Relaxed point defects in Ti5GeN4 (P63/mmc)

Each is one defect in a periodic cell, named by the atoms that it adds and removes. Nearby atoms may have rearranged, and its site needn't be the most stable one. Unless it was free, the lattice is the bulk crystal's, which may come from another functional.

One Ge vacancy (Ge17N72Ti90), relaxed in r2SCAN:
179
Lattice="4.4944 7.7845 0 4.4944 -7.7845 0 0 0 -27.6697" pbc="T T T"
N 4.494 -4.321 -26.439
N 2.999 -1.729 -26.433
N 5.99 -1.729 -26.433
N 1.501 0.863 -26.439
N 4.494 0.862 -26.433
N 7.487 0.863 -26.439
N 2.999 3.461 -26.435
N 5.99 3.461 -26.435
N 4.494 6.052 -26.435
Ti 4.494 -6.055 -25.213
Ti 2.992 -3.457 -25.205
Ti 5.997 -3.457 -25.205
Ti 1.498 -0.87 -25.205
Ti 4.494 -0.865 -25.186
Ti 7.49 -0.87 -25.205
Ti 3.001 1.732 -25.205
Ti 5.988 1.732 -25.205
Ti 4.494 4.325 -25.201
N 4.494 -2.61 -23.971
N 2.983 0.007 -23.971
N 6.005 0.007 -23.971
N 1.504 2.598 -24.007
N 4.494 2.596 -23.983
N 7.485 2.598 -24.007
N 2.997 5.189 -23.983
N 5.992 5.189 -23.983
N 4.494 7.778 -24.007
Ti 4.494 -4.332 -22.873
Ti 1.491 0.869 -22.873
Ti 7.497 0.869 -22.873
Ti 2.991 -1.733 -22.804
Ti 5.998 -1.733 -22.804
Ti 4.494 0.871 -22.804
Ti 2.987 3.454 -22.831
Ti 6.002 3.454 -22.831
Ti 4.494 6.066 -22.831
Ge 3.082 -3.587 -20.752
Ge 5.907 -3.587 -20.752
Ge 4.494 -0.865 -20.752
Ge 1.431 -0.727 -20.752
Ge 7.558 -0.727 -20.752
Ge 2.844 1.719 -20.752
Ge 6.145 1.719 -20.752
Ge 4.494 4.325 -20.752
Ti 2.991 -1.733 -18.701
Ti 5.998 -1.733 -18.701
Ti 4.494 0.871 -18.701
Ti 2.987 3.454 -18.674
Ti 6.002 3.454 -18.674
Ti 4.494 6.066 -18.674
Ti 4.494 -4.332 -18.631
Ti 1.491 0.869 -18.631
Ti 7.497 0.869 -18.631
N 4.494 -2.61 -17.533
N 2.983 0.007 -17.533
N 6.005 0.007 -17.533
N 1.504 2.598 -17.498
N 4.494 2.596 -17.522
N 7.485 2.598 -17.498
N 2.997 5.189 -17.522
N 5.992 5.189 -17.522
N 4.494 7.778 -17.498
Ti 4.494 -6.055 -16.291
Ti 2.992 -3.457 -16.3
Ti 5.997 -3.457 -16.3
Ti 1.498 -0.87 -16.3
Ti 4.494 -0.865 -16.319
Ti 7.49 -0.87 -16.3
Ti 3.001 1.732 -16.3
Ti 5.988 1.732 -16.3
Ti 4.494 4.325 -16.303
N 4.494 -4.321 -15.066
N 2.999 -1.729 -15.072
N 5.99 -1.729 -15.072
N 1.501 0.863 -15.066
N 4.494 0.862 -15.072
N 7.487 0.863 -15.066
N 2.999 3.461 -15.07
N 5.99 3.461 -15.07
N 4.494 6.052 -15.07
Ti 2.995 -5.189 -13.83
Ti 1.5 -2.594 -13.832
Ti 4.494 -2.591 -13.831
Ti 7.489 -2.594 -13.832
Ti 0 -0.001 -13.83
Ti 2.999 -0.002 -13.831
Ti 5.99 -0.002 -13.831
Ti 1.499 2.595 -13.83
Ti 4.494 2.593 -13.832
N 4.494 -6.055 -12.61
N 2.996 -3.46 -12.61
N 5.993 -3.46 -12.61
N 1.498 -0.865 -12.61
N 4.494 -0.865 -12.613
N 7.491 -0.865 -12.61
N 2.996 1.73 -12.61
N 5.992 1.73 -12.61
N 4.494 4.325 -12.613
Ti 4.494 -4.325 -11.384
Ti 2.998 -1.729 -11.385
Ti 5.991 -1.729 -11.385
Ti 1.498 0.865 -11.384
Ti 4.494 0.863 -11.385
Ti 7.491 0.865 -11.384
Ti 2.996 3.46 -11.381
Ti 5.993 3.46 -11.381
Ti 4.494 6.055 -11.381
N 2.997 -5.19 -10.161
N 1.498 -2.595 -10.16
N 4.494 -2.595 -10.16
N 0 0.001 -10.161
N 2.996 0 -10.16
N 5.993 0 -10.16
N 1.498 2.595 -10.161
N 4.494 2.595 -10.16
N 2.996 5.19 -10.16
Ti 4.494 -6.055 -9.003
Ti 2.995 -3.46 -9.003
Ti 5.993 -3.46 -9.003
Ti 1.498 -0.866 -9.003
Ti 4.494 -0.865 -8.999
Ti 7.491 -0.866 -9.003
Ti 2.997 1.73 -9.003
Ti 5.992 1.73 -9.003
Ti 4.494 4.325 -9.002
Ge 4.494 -4.325 -6.917
Ge 2.995 -1.731 -6.917
Ge 5.994 -1.731 -6.917
Ge 1.498 0.865 -6.917
Ge 4.494 0.866 -6.917
Ge 7.491 0.865 -6.917
Ge 2.995 3.459 -6.917
Ge 5.994 3.459 -6.917
Ge 4.494 6.056 -6.917
Ti 4.494 -6.055 -4.832
Ti 2.995 -3.46 -4.832
Ti 5.993 -3.46 -4.832
Ti 1.498 -0.866 -4.832
Ti 4.494 -0.865 -4.835
Ti 7.491 -0.866 -4.832
Ti 2.997 1.73 -4.832
Ti 5.992 1.73 -4.832
Ti 4.494 4.325 -4.833
N 2.997 -5.19 -3.674
N 1.498 -2.595 -3.675
N 4.494 -2.595 -3.675
N 0 0.001 -3.674
N 2.996 0 -3.675
N 5.993 0 -3.675
N 1.498 2.595 -3.674
N 4.494 2.595 -3.675
N 2.996 5.19 -3.675
Ti 4.494 -4.325 -2.451
Ti 1.498 0.865 -2.451
Ti 7.491 0.865 -2.451
Ti 2.996 3.46 -2.454
Ti 5.993 3.46 -2.454
Ti 4.494 6.055 -2.454
Ti 2.998 -1.729 -2.45
Ti 5.991 -1.729 -2.45
Ti 4.494 0.863 -2.45
N 4.494 -6.055 -1.225
N 2.996 -3.46 -1.224
N 5.993 -3.46 -1.224
N 1.498 -0.865 -1.224
N 4.494 -0.865 -1.222
N 7.491 -0.865 -1.224
N 2.996 1.73 -1.224
N 5.992 1.73 -1.224
N 4.494 4.325 -1.222
Ti 2.995 -5.189 -0.005
Ti 1.5 -2.594 -0.003
Ti 4.494 -2.591 -0.004
Ti 7.489 -2.594 -0.003
Ti 0 -0.001 -0.005
Ti 2.999 -0.002 -0.004
Ti 5.99 -0.002 -0.004
Ti 1.499 2.595 -0.005
Ti 4.494 2.593 -0.003
